Relaxed point defects in InZnNS (Pca21)

Each is one defect in a periodic cell, named by the atoms that it adds and removes. Nearby atoms may have rearranged, and its site needn't be the most stable one. Unless it was free, the lattice is the bulk crystal's, which may come from another functional.

In in place of one N atom (In17N15S16Zn16, charge +4), loosely relaxed in r2SCAN:
64
Lattice="-6.3546 -7.3239 5.984 6.3546 -7.3239 5.984 -6.3546 7.3239 5.984" pbc="T T T"
In -0.791 -1.07 3.215
S -0.548 -4.675 5.089
S -3.739 -2.782 5.132
N -3.678 0.784 5.245
N -0.522 -0.945 5.297
Zn 3.526 -4.815 5.728
Zn -6.036 4.705 5.729
In -5.656 -6.629 5.784
Zn -2.795 -4.802 5.755
Zn 0.37 -2.66 5.76
Zn -5.971 -2.572 5.791
Zn -2.828 2.42 5.851
In 0.7 -6.64 6.094
In -2.526 -0.81 6.123
In -5.651 0.72 6.07
S -2.627 -4.605 8.09
S 3.8 -4.636 8.123
S 0.484 -2.827 8.084
S -2.556 2.706 8.115
S -5.681 4.634 8.051
N 3.706 -8.229 8.238
N 0.561 -6.541 8.231
S -5.879 -2.789 8.19
N -5.736 0.916 8.21
N -2.574 -8.219 8.261
N -2.662 -0.893 8.255
In -6.399 -5.277 8.542
Zn -6.629 2.596 8.743
Zn -3.434 -9.909 8.803
Zn 2.809 -9.93 8.775
Zn -0.351 -4.89 8.765
Zn -3.531 -2.562 8.806
In -0.573 -8.153 9.106
In 2.514 -6.64 9.104
In -0.687 -0.801 9.051
In -6.987 -0.508 9.083
In -3.789 0.737 9.103
In -3.562 -6.608 9.191
Zn -7.899 -3.075 9.747
S -9.953 -2.792 11.041
S -0.561 -11.928 11.092
S -3.723 -10.088 11.117
S -6.845 -4.694 11.077
S -0.541 -4.644 11.077
S -3.689 -2.786 11.107
N -6.884 -0.946 11.195
N -0.523 -0.926 11.209
N -9.998 0.814 11.217
N -0.482 -8.217 11.251
N -3.659 -6.515 11.296
N -3.682 0.808 11.253
Zn -2.786 -4.807 11.807
Zn -5.876 -2.549 11.789
In -2.433 -8.138 12.085
In -5.608 -6.753 12.128
In -8.821 -0.75 12.114
In -2.5 -0.792 12.072
S -2.54 -4.607 14.106
S -5.762 -2.795 14.082
N -2.598 -8.217 14.241
N -5.784 -6.547 14.246
Zn -3.743 -9.769 14.606
Zn -6.661 -4.842 14.713
In -3.785 -6.568 15.035

In in place of one N atom (In17N15S16Zn16, charge -2), relaxed in r2SCAN:
64
Lattice="-6.3546 -7.3239 5.984 6.3546 -7.3239 5.984 -6.3546 7.3239 5.984" pbc="T T T"
In -0.802 -0.948 3.234
S -0.514 -4.62 5.138
S -3.764 -2.794 5.156
N 2.681 -6.491 5.311
N -3.726 0.838 5.281
N -0.611 -0.977 5.422
In -5.591 -6.687 5.803
Zn -2.801 -4.835 5.769
Zn 3.564 -4.78 5.765
Zn -6.018 -2.605 5.777
Zn -2.896 2.533 5.842
Zn -6.025 4.783 5.758
Zn 0.367 -2.601 5.868
In -5.691 0.719 6.144
In 0.72 -6.584 6.167
In -2.585 -0.778 6.15
S -2.472 -4.553 8.081
S 3.519 -4.469 8.102
S -5.771 -2.467 8.113
S -5.753 4.519 8.074
S 0.582 -2.744 8.162
S -2.685 2.696 8.15
N -2.472 -8.254 8.262
N 3.568 -8.292 8.256
N 0.59 -6.487 8.3
In -5.974 -6.156 8.295
N -2.719 -0.868 8.275
N -5.814 0.891 8.281
Zn 2.729 -9.94 8.811
Zn -3.522 -9.839 8.764
Zn -0.291 -4.804 8.808
Zn -3.507 -2.603 8.805
Zn -6.647 2.573 8.798
Zn -7.065 -4.15 8.965
In -0.7 -0.764 8.96
In -0.546 -8.126 9.113
In 2.582 -6.599 9.114
In -3.618 -6.658 9.213
In -7.052 -0.611 9.177
In -3.865 0.709 9.158
S -0.597 -11.894 10.984
N -9.926 0.832 11.031
S -3.749 -10.054 11.098
S -0.545 -4.625 11.122
S -3.731 -2.755 11.119
N -0.572 -0.934 11.07
S -10.099 -2.717 11.158
N -0.485 -8.206 11.253
S -7.012 -4.492 11.272
N -6.858 -0.819 11.295
N -3.598 -6.501 11.407
Zn -2.796 -4.772 11.814
Zn -5.966 -2.496 11.796
In -5.691 -6.628 11.922
In -2.445 -8.139 12.122
In -8.857 -0.705 12.115
In -2.424 -0.749 12.133
N -5.834 -6.486 14.12
S -2.542 -4.541 14.117
S -5.793 -2.811 14.093
N -2.608 -8.187 14.249
Zn -6.768 -4.833 14.651
Zn -3.591 -9.766 14.844
In -3.831 -6.543 14.899

In in place of one N atom (In17N15S16Zn16, charge +3, atomic moments summing to 0.6 μB), loosely relaxed in r2SCAN:
64
Lattice="-6.3546 -7.3239 5.984 6.3546 -7.3239 5.984 -6.3546 7.3239 5.984" pbc="T T T"
In -0.711 -1.004 3.229
S -0.548 -4.68 5.094
S -3.743 -2.785 5.144
N -3.682 0.782 5.242
N -0.53 -0.953 5.328
Zn 3.541 -4.806 5.702
Zn -6.027 4.736 5.718
Zn -2.808 -4.816 5.758
Zn 0.363 -2.666 5.778
Zn -5.989 -2.584 5.773
Zn -2.823 2.419 5.839
In -5.706 -6.552 5.852
In 0.706 -6.64 6.101
In -2.531 -0.813 6.125
In -5.654 0.724 6.071
S -5.687 4.624 8.044
S -2.649 -4.658 8.104
S 3.809 -4.641 8.106
S 0.482 -2.834 8.098
S -2.576 2.697 8.099
N 0.566 -6.539 8.24
S -5.866 -2.809 8.182
N -5.741 0.909 8.215
N -2.585 -8.219 8.264
N 3.758 -8.217 8.254
N -2.663 -0.904 8.257
In -6.326 -5.352 8.46
Zn -6.634 2.594 8.745
Zn -3.44 -9.912 8.795
Zn 2.843 -9.909 8.792
Zn -0.373 -4.897 8.769
Zn -3.508 -2.591 8.802
In -0.681 -0.785 9.047
In -0.596 -8.14 9.107
In 2.528 -6.642 9.097
In -6.991 -0.523 9.092
In -3.791 0.723 9.106
In -3.693 -6.675 9.233
Zn -7.877 -3.114 9.731
S -0.603 -11.865 10.977
S -9.947 -2.796 11.039
S -3.737 -10.08 11.115
S -6.849 -4.683 11.09
S -0.533 -4.627 11.084
S -3.682 -2.782 11.113
N -6.89 -0.933 11.207
N -0.511 -0.903 11.184
N -10.03 0.817 11.202
N -0.48 -8.211 11.252
N -3.676 0.806 11.258
N -3.627 -6.522 11.354
Zn -2.776 -4.806 11.821
Zn -5.881 -2.544 11.789
In -2.425 -8.146 12.105
In -5.598 -6.756 12.114
In -2.468 -0.786 12.08
In -8.845 -0.728 12.114
S -2.545 -4.604 14.125
S -5.737 -2.764 14.077
N -5.791 -6.534 14.225
N -2.601 -8.23 14.258
Zn -3.735 -9.796 14.614
Zn -6.662 -4.819 14.657
In -3.806 -6.578 15.04

In in place of one N atom (In17N15S16Zn16, charge -1, atomic moments summing to 0.6 μB), relaxed in r2SCAN:
64
Lattice="-6.3546 -7.3239 5.984 6.3546 -7.3239 5.984 -6.3546 7.3239 5.984" pbc="T T T"
In -0.897 -0.972 3.282
S -0.514 -4.623 5.125
S -3.76 -2.785 5.144
N 2.676 -6.488 5.306
N -3.719 0.834 5.275
N -0.613 -0.982 5.435
Zn 3.551 -4.773 5.736
In -5.633 -6.596 5.77
Zn -2.797 -4.826 5.753
Zn -6.008 -2.597 5.762
Zn -2.895 2.529 5.835
Zn -6.012 4.806 5.761
Zn 0.364 -2.616 5.87
In -5.689 0.731 6.128
In 0.711 -6.584 6.157
In -2.591 -0.777 6.167
S -2.447 -4.532 8.066
S 3.544 -4.516 8.089
S -5.777 -2.579 8.116
S -2.692 2.718 8.139
S -5.771 4.592 8.097
N 3.541 -8.307 8.241
S 0.604 -2.745 8.164
N -2.501 -8.211 8.264
N 0.577 -6.489 8.292
In -5.97 -6.24 8.316
N -2.711 -0.869 8.288
N -5.801 0.881 8.267
Zn 2.706 -9.966 8.788
Zn -3.517 -9.814 8.779
Zn -0.275 -4.798 8.816
Zn -3.491 -2.603 8.819
Zn -6.622 2.581 8.785
Zn -7.132 -4.153 9.021
In -0.689 -0.773 8.973
In -0.562 -8.124 9.11
In 2.553 -6.624 9.115
In -3.565 -6.57 9.227
In -7.024 -0.634 9.158
In -3.853 0.721 9.153
S -0.62 -11.862 10.953
S -3.754 -10.044 11.104
S -0.536 -4.602 11.13
S -3.728 -2.76 11.125
N -0.561 -0.905 11.089
N -9.952 0.838 11.05
S -10.089 -2.718 11.16
N -0.481 -8.202 11.253
S -6.986 -4.524 11.261
N -6.862 -0.825 11.281
N -3.581 -6.497 11.414
Zn -2.783 -4.768 11.841
Zn -5.962 -2.494 11.788
In -5.665 -6.659 11.941
In -2.436 -8.143 12.127
In -8.858 -0.7 12.106
In -2.437 -0.75 12.119
N -5.823 -6.498 14.128
S -2.532 -4.555 14.132
S -5.817 -2.809 14.079
N -2.591 -8.205 14.255
Zn -6.768 -4.842 14.627
Zn -3.572 -9.789 14.841
In -3.816 -6.562 14.911

In in place of one S atom (In17N16S15Zn16, charge +1), relaxed in r2SCAN:
64
Lattice="-6.3546 -7.3239 5.984 6.3546 -7.3239 5.984 -6.3546 7.3239 5.984" pbc="T T T"
In -0.681 -0.96 3.158
S -0.598 -4.534 5.152
S -3.801 -2.71 5.217
N 2.638 -6.453 5.286
N -3.744 -6.44 5.283
N -0.552 -0.857 5.302
N -3.715 0.871 5.28
Zn -2.84 -4.777 5.796
Zn 3.498 -4.759 5.794
Zn 0.362 -2.526 5.836
Zn -2.858 2.573 5.801
Zn -6.024 4.796 5.799
In 0.649 -6.521 6.102
In -2.512 -0.696 6.139
In -5.695 0.772 6.131
In -5.685 -6.606 6.153
S -2.57 -4.631 8.143
S 3.772 -4.56 8.133
In -5.683 -3.105 8.063
S -2.614 2.735 8.122
S -5.761 4.519 8.11
N -2.673 -8.16 8.246
S 0.588 -2.687 8.155
N 3.701 -8.185 8.291
N -5.826 -6.729 8.288
N 0.58 -6.399 8.255
N -2.598 -0.824 8.292
N -5.807 0.91 8.261
Zn -3.514 -9.86 8.782
Zn 2.779 -9.853 8.784
Zn -0.282 -4.731 8.818
Zn -6.722 2.536 8.813
Zn -6.852 -5.221 8.887
In -0.708 -7.934 9.024
Zn -3.025 -2.566 8.96
In -3.873 -6.618 9.143
In 2.531 -6.569 9.122
In -6.936 -0.797 9.061
In -0.599 -0.664 9.137
In -3.863 0.753 9.122
S -0.587 -11.929 11.107
S -3.742 -10.036 11.12
S -6.93 -4.567 11.11
S -0.589 -4.569 11.126
S -10.116 -2.713 11.123
S -3.779 -2.736 11.112
Zn 0.263 -9.833 11.213
N -0.563 -8.106 11.192
N -3.719 -6.462 11.272
N -6.918 -0.77 11.276
N -0.561 -0.838 11.276
Zn -6.066 -2.464 11.749
Zn -2.835 -4.787 11.803
In -2.514 -8.051 12.124
In -5.69 -6.58 12.096
In -8.889 -0.714 12.079
In -2.53 -0.714 12.125
S -2.621 -4.536 14.127
S -5.825 -2.69 14.12
N -5.797 -6.43 14.237
N -2.638 -8.119 14.26
Zn -6.727 -4.769 14.719
Zn -3.496 -9.801 14.798
In -3.819 -6.54 15.097

In in place of one S atom (In17N16S15Zn16, charge +3), loosely relaxed in r2SCAN:
64
Lattice="-6.3546 -7.3239 5.984 6.3546 -7.3239 5.984 -6.3546 7.3239 5.984" pbc="T T T"
In -0.675 -0.843 3.148
S -0.569 -4.567 5.13
N 2.649 -6.461 5.291
S -3.799 -2.747 5.251
N -0.544 -0.846 5.289
N -3.721 0.854 5.297
Zn -2.781 -4.838 5.742
Zn 3.5 -4.762 5.798
Zn 0.353 -2.525 5.807
Zn -2.873 2.554 5.831
Zn -6.034 4.765 5.798
In -5.66 -6.66 6.134
In 0.675 -6.527 6.11
In -2.496 -0.701 6.143
In -5.702 0.754 6.101
In -5.347 -3.271 7.591
S -2.706 -4.568 8.125
S 3.713 -4.562 8.134
S 0.562 -2.681 8.132
S -5.768 4.576 8.123
S 0.535 -9.997 8.209
N -2.703 -8.149 8.248
N 0.545 -6.379 8.245
S -2.602 2.741 8.156
N 3.699 -8.169 8.308
N -5.842 -6.494 8.283
N -2.595 -0.816 8.296
N -5.795 0.827 8.261
Zn -3.516 -9.861 8.801
Zn 2.829 -9.868 8.751
Zn -0.294 -4.702 8.811
Zn -6.681 2.549 8.783
In -0.755 -7.87 9.019
Zn -6.969 -5.091 8.977
In 2.495 -6.579 9.137
Zn -3.032 -2.502 9.07
In -0.599 -0.675 9.147
In -3.823 0.762 9.137
In -3.886 -6.608 9.171
In -7.091 -0.58 9.182
Zn 0.26 -9.806 10.934
S -3.747 -10.055 11.125
S -0.605 -4.589 11.117
S -10.126 -2.742 11.128
S -0.55 -11.916 11.196
N -0.576 -8.103 11.178
S -6.937 -4.556 11.178
S -3.771 -2.743 11.188
N -3.723 -6.482 11.293
N -0.557 -0.858 11.286
N -6.896 -0.823 11.281
N -10.069 0.836 11.252
Zn -2.836 -4.812 11.824
Zn -6.034 -2.503 11.801
In -2.522 -8.091 12.095
In -5.691 -6.59 12.12
In -8.903 -0.776 12.092
In -2.517 -0.71 12.145
S -2.598 -4.581 14.147
N -2.616 -8.187 14.249
N -5.796 -6.434 14.259
Zn -3.542 -9.84 14.808
Zn -6.716 -4.778 14.753
In -3.835 -6.564 15.088

In in place of one S atom (In17N16S15Zn16, charge -1, atomic moments summing to 1.2 μB), loosely relaxed in r2SCAN:
64
Lattice="-6.3546 -7.3239 5.984 6.3546 -7.3239 5.984 -6.3546 7.3239 5.984" pbc="T T T"
In -0.669 -0.886 3.142
S -0.561 -4.565 5.133
S -3.717 -2.742 5.064
N -3.735 -6.445 5.282
N -0.528 -0.881 5.285
N -3.708 0.819 5.284
Zn -2.819 -4.778 5.799
Zn 3.526 -4.806 5.774
Zn 0.371 -2.55 5.828
Zn -2.85 2.522 5.799
Zn -5.997 4.773 5.788
In -5.694 -6.579 6.137
In 0.669 -6.562 6.116
In -2.503 -0.763 6.127
In -5.691 0.691 6.135
In -5.674 -2.917 8.042
S -2.501 -4.668 8.128
S 3.724 -4.627 8.119
S -2.636 2.712 8.116
S -5.763 4.542 8.111
S 0.595 -2.729 8.151
N -2.678 -8.193 8.26
N 3.727 -8.195 8.253
N -5.819 -6.655 8.276
N 0.588 -6.47 8.263
N -2.544 -0.828 8.277
N -5.819 0.896 8.258
Zn 2.818 -9.881 8.712
Zn -3.517 -9.887 8.788
Zn -6.774 -5.035 8.807
Zn -0.266 -4.793 8.813
Zn -3.247 -2.567 8.826
Zn -6.7 2.539 8.789
In -0.69 -8.018 9.029
In -3.851 -6.599 9.114
In 2.533 -6.62 9.124
In -6.981 -0.808 9.114
In -0.588 -0.692 9.125
In -3.87 0.684 9.099
S -0.593 -11.977 11.021
S -3.733 -10.071 11.122
S -6.937 -4.624 11.128
S -0.545 -4.603 11.124
S -10.093 -2.741 11.114
S -3.716 -2.749 11.128
N -0.549 -8.171 11.174
N -3.699 -6.491 11.249
N -3.71 0.832 11.245
N -0.519 -0.859 11.265
N -6.926 -0.789 11.322
Zn 0.325 -9.892 11.482
Zn -6.034 -2.507 11.686
Zn -2.813 -4.809 11.761
In -2.484 -8.077 12.123
In -5.672 -6.601 12.082
In -8.892 -0.723 12.102
In -2.502 -0.744 12.093
S -2.595 -4.585 14.087
S -5.802 -2.728 14.065
N -5.788 -6.448 14.218
N -2.675 -8.129 14.256
Zn -6.729 -4.786 14.674
Zn -3.475 -9.845 14.772
In -3.83 -6.547 15.095

In in place of one S atom (In17N16S15Zn16, charge -3), loosely relaxed in r2SCAN:
64
Lattice="-6.3546 -7.3239 5.984 6.3546 -7.3239 5.984 -6.3546 7.3239 5.984" pbc="T T T"
In -0.682 -0.844 3.158
S -3.71 -2.768 5.008
S -0.553 -4.573 5.138
N -3.735 -6.438 5.294
N -0.526 -0.89 5.296
N -3.713 0.787 5.298
Zn -2.811 -4.772 5.827
Zn 3.524 -4.824 5.776
Zn 0.37 -2.554 5.84
Zn -2.852 2.487 5.816
Zn -5.982 4.762 5.793
In 0.678 -6.581 6.112
In -2.516 -0.81 6.147
In -5.7 -6.554 6.158
In -5.692 0.604 6.17
In -5.647 -2.796 8.05
S -2.465 -4.676 8.145
S 3.695 -4.663 8.116
S -2.674 2.714 8.131
S -5.776 4.561 8.117
N -2.708 -8.201 8.246
N 3.727 -8.204 8.25
S 0.601 -2.734 8.16
N -5.83 -6.632 8.292
N 0.593 -6.487 8.252
N -2.437 -0.77 8.289
N -5.835 0.912 8.282
Zn 2.819 -9.901 8.681
Zn -3.324 -2.478 8.748
Zn -3.538 -9.886 8.795
Zn -6.707 -4.905 8.758
Zn -0.255 -4.812 8.823
Zn -6.686 2.556 8.795
In -0.71 -8.017 9.005
In -3.851 -6.579 9.107
In 2.524 -6.645 9.137
In -7.021 -0.833 9.095
In -3.878 0.62 9.086
In -0.531 -0.659 9.152
S -0.6 -11.981 11.007
S -3.743 -10.081 11.131
N -0.586 -8.162 11.128
S -6.957 -4.649 11.146
S -0.511 -4.626 11.141
S -10.086 -2.763 11.106
S -3.696 -2.76 11.139
N -3.703 -6.49 11.246
N -3.707 0.814 11.235
N -0.487 -0.861 11.287
N -6.934 -0.795 11.317
Zn 0.304 -9.864 11.582
Zn -6.027 -2.527 11.627
Zn -2.795 -4.812 11.745
In -2.488 -8.079 12.124
In -5.677 -6.601 12.09
In -2.49 -0.758 12.088
In -8.9 -0.73 12.096
S -5.806 -2.726 14.034
S -2.571 -4.606 14.075
N -5.767 -6.404 14.22
N -2.734 -8.12 14.252
Zn -6.759 -4.768 14.658
Zn -3.463 -9.872 14.752
In -3.833 -6.522 15.109

In in place of one S atom (In17N16S15Zn16, charge +2, atomic moments summing to 0.6 μB), loosely relaxed in r2SCAN:
64
Lattice="-6.3546 -7.3239 5.984 6.3546 -7.3239 5.984 -6.3546 7.3239 5.984" pbc="T T T"
In -0.677 -0.902 3.16
S -0.591 -4.55 5.149
N -3.727 -6.463 5.281
N 2.643 -6.457 5.289
S -3.818 -2.724 5.27
N -0.545 -0.855 5.304
N -3.716 0.863 5.287
Zn -2.818 -4.805 5.787
Zn 3.494 -4.759 5.794
Zn 0.36 -2.529 5.831
Zn -2.864 2.565 5.812
Zn -6.031 4.776 5.804
In 0.656 -6.533 6.089
In -2.5 -0.692 6.148
In -5.697 0.763 6.112
In -5.67 -6.631 6.151
In -5.557 -3.141 7.741
S 3.742 -4.563 8.134
S -2.606 2.748 8.135
S -5.77 4.538 8.124
S 0.528 -10.005 8.208
N -2.696 -8.143 8.232
N 0.559 -6.379 8.235
S -2.647 -4.579 8.151
S 0.577 -2.682 8.151
N 3.696 -8.18 8.31
N -5.844 -6.604 8.298
N -2.587 -0.807 8.302
N -5.794 0.867 8.259
Zn 2.81 -9.866 8.78
Zn -3.517 -9.85 8.786
Zn -0.304 -4.71 8.807
Zn -6.709 2.523 8.809
Zn -6.921 -5.147 8.948
In -0.749 -7.868 9.011
Zn -3.052 -2.51 9.031
In 2.503 -6.574 9.128
In -6.955 -0.774 9.084
In -3.835 0.772 9.127
In -3.883 -6.605 9.158
In -0.592 -0.671 9.153
Zn 0.247 -9.815 10.961
S -0.577 -11.928 11.148
S -3.745 -10.045 11.119
S -0.594 -4.581 11.121
S -10.123 -2.728 11.127
N -0.575 -8.096 11.169
S -6.927 -4.562 11.153
S -3.768 -2.736 11.171
N -3.717 -6.473 11.285
N -6.898 -0.818 11.263
N -0.557 -0.848 11.293
Zn -2.829 -4.803 11.819
Zn -6.038 -2.491 11.792
In -2.516 -8.075 12.111
In -5.684 -6.592 12.115
In -8.887 -0.747 12.068
In -2.523 -0.707 12.145
S -2.61 -4.56 14.144
N -2.609 -8.169 14.257
N -5.776 -6.442 14.256
Zn -6.723 -4.794 14.733
Zn -3.519 -9.827 14.802
In -3.799 -6.564 15.098

In in place of one S atom (In17N16S15Zn16, charge -2, atomic moments summing to 0.6 μB), loosely relaxed in r2SCAN:
64
Lattice="-6.3546 -7.3239 5.984 6.3546 -7.3239 5.984 -6.3546 7.3239 5.984" pbc="T T T"
In -0.675 -0.885 3.15
S -0.563 -4.569 5.129
S -3.726 -2.743 5.054
N -3.736 -6.442 5.282
N -0.526 -0.889 5.292
N -3.711 0.807 5.29
Zn -2.823 -4.767 5.794
Zn 3.543 -4.808 5.766
Zn 0.371 -2.558 5.829
Zn -2.853 2.503 5.815
Zn -5.989 4.772 5.782
In -5.701 -6.565 6.139
In 0.679 -6.564 6.107
In -2.509 -0.785 6.124
In -5.698 0.663 6.136
S -2.493 -4.668 8.127
S 3.76 -4.634 8.113
In -5.701 -2.863 8.064
S 0.603 -2.732 8.15
S -2.643 2.709 8.129
S -5.76 4.541 8.103
N -2.686 -8.201 8.241
N 0.602 -6.463 8.249
N 3.725 -8.199 8.257
N -5.815 -6.676 8.278
N -2.544 -0.846 8.278
N -5.819 0.918 8.257
Zn 2.81 -9.885 8.715
Zn -3.518 -9.889 8.79
Zn -6.687 -5.008 8.835
Zn -0.263 -4.796 8.811
Zn -3.285 -2.578 8.844
Zn -6.702 2.551 8.787
In -0.69 -8.011 8.998
In -3.845 -6.604 9.109
In 2.542 -6.615 9.126
In -6.982 -0.797 9.097
In -0.593 -0.697 9.129
In -3.872 0.671 9.092
S -0.58 -11.963 11.021
S -3.737 -10.072 11.127
N -0.58 -8.129 11.122
S -0.536 -4.603 11.125
S -10.087 -2.753 11.102
S -3.717 -2.753 11.145
N -3.707 -6.486 11.246
S -6.952 -4.642 11.159
N -3.701 0.831 11.236
N -0.51 -0.859 11.266
N -6.926 -0.786 11.313
Zn 0.289 -9.828 11.602
Zn -6.042 -2.517 11.656
Zn -2.807 -4.811 11.757
In -2.484 -8.073 12.113
In -5.674 -6.608 12.092
In -8.894 -0.725 12.09
In -2.496 -0.744 12.097
S -5.801 -2.73 14.046
S -2.597 -4.599 14.088
N -2.689 -8.128 14.247
N -5.797 -6.451 14.226
Zn -6.729 -4.781 14.682
Zn -3.457 -9.863 14.753
In -3.84 -6.553 15.099

In in place of one Zn atom (In17N16S16Zn15, charge +1), relaxed in r2SCAN:
64
Lattice="-6.3546 -7.3239 5.984 6.3546 -7.3239 5.984 -6.3546 7.3239 5.984" pbc="T T T"
In -0.649 -0.744 3.128
S -0.589 -4.584 5.124
S -3.754 -2.722 5.154
N -0.537 -0.866 5.274
N -3.724 0.845 5.278
Zn -2.843 -4.768 5.795
Zn 3.511 -4.77 5.789
Zn 0.335 -2.556 5.794
Zn -6.014 -2.542 5.8
Zn -2.906 2.545 5.82
Zn -6.005 4.789 5.796
In -5.689 -6.579 6.106
In 0.667 -6.51 6.125
In -2.507 -0.733 6.114
In -5.693 0.737 6.121
S -2.601 -4.6 8.124
S 3.73 -4.587 8.12
S 0.572 -2.732 8.125
S -2.609 2.74 8.131
S -5.777 4.602 8.121
S 0.582 -10.071 8.237
S -5.793 -2.719 8.161
N -2.64 -8.165 8.271
N 3.722 -8.163 8.279
N -5.815 -6.477 8.253
N 0.538 -6.469 8.269
N -2.638 -0.843 8.261
N -5.809 0.869 8.267
Zn -6.719 -4.792 8.701
Zn -3.508 -2.545 8.715
Zn -3.523 -9.854 8.788
Zn 2.893 -9.86 8.821
Zn -0.338 -4.772 8.788
Zn -6.685 2.562 8.78
In -0.683 -8.023 9.13
In -3.85 -6.571 9.11
In 2.513 -6.575 9.117
In -0.666 -0.761 9.112
In -7.041 -0.694 9.07
In -3.837 0.743 9.108
S -0.579 -11.914 11.135
S -3.761 -10.058 11.113
S -6.985 -4.723 11.071
S -0.543 -4.594 11.117
S -10.089 -2.717 11.118
S -3.61 -2.75 11.086
N -6.917 -0.783 11.243
N -0.541 -8.178 11.27
N -3.711 -6.484 11.259
N -0.532 -0.849 11.258
N -10.074 0.87 11.252
N -3.719 0.853 11.259
Zn -2.774 -4.842 11.793
In -5.982 -2.599 11.758
In -2.52 -8.091 12.096
In -5.663 -6.648 12.126
In -8.905 -0.71 12.114
In -2.484 -0.691 12.126
S -2.601 -4.589 14.114
N -2.656 -8.166 14.244
N -5.821 -6.485 14.258
Zn -3.528 -9.858 14.766
Zn -6.731 -4.83 14.799
In -3.845 -6.57 15.093
